Relaxed point defects in Hf6Pd2CuAl3 (R-3m)

Each is one defect in a periodic cell, named by the atoms that it adds and removes. Nearby atoms may have rearranged, and its site needn't be the most stable one. Unless it was free, the lattice is the bulk crystal's, which may come from another functional.

One interstitial N atom (Al12Cu4Hf24NPd8), relaxed in r2SCAN with the lattice free:
49
Lattice="4.2844 7.4207 0 -8.5687 0 0 21.4218 12.3679 13.5753" pbc="T T T"
Pd -6.426 3.683 0
Pd -2.136 3.683 0
Pd 0.003 7.388 0
Cu -4.281 2.444 0.882
Hf 4.288 5.483 1.239
Hf 2.635 8.346 1.239
Hf 5.941 8.346 1.239
Al 0.003 3.294 1.39
Al -1.403 5.73 1.39
Al 1.41 5.73 1.39
Hf -2.664 3.378 2.952
Hf 2.671 3.378 2.952
Hf 0.003 7.998 2.952
Pd 0.003 4.918 3.396
Hf 2.619 6.428 3.898
Hf 5.956 6.428 3.898
Hf 4.288 9.318 3.898
N 8.572 9.865 4.218
Al 8.572 6.527 5.417
Al 5.681 11.534 5.417
Al 11.463 11.534 5.417
Hf 6.964 8.937 5.529
Hf 10.18 8.937 5.529
Hf 8.572 11.722 5.529
Cu 4.288 7.392 5.865
Pd 4.288 9.86 6.791
Pd 6.435 13.578 6.791
Pd 10.709 13.578 6.791
Cu 12.856 12.339 7.703
Hf 8.572 7.959 8.033
Hf 6.921 10.818 8.033
Hf 10.223 10.818 8.033
Al 5.696 8.205 8.17
Al 11.448 8.205 8.17
Al 8.572 13.187 8.17
Hf 12.856 10.417 9.698
Hf 11.192 13.3 9.698
Hf 14.521 13.3 9.698
Pd 17.141 14.812 10.177
Hf 17.141 11.789 10.681
Hf 14.523 16.324 10.681
Hf 19.759 16.324 10.681
Al 15.736 14.001 12.19
Al 18.545 14.001 12.19
Al 17.141 16.434 12.19
Hf 11.214 11.391 12.326
Hf 14.498 11.391 12.326
Hf 12.856 14.235 12.326
Cu 21.425 17.286 12.652
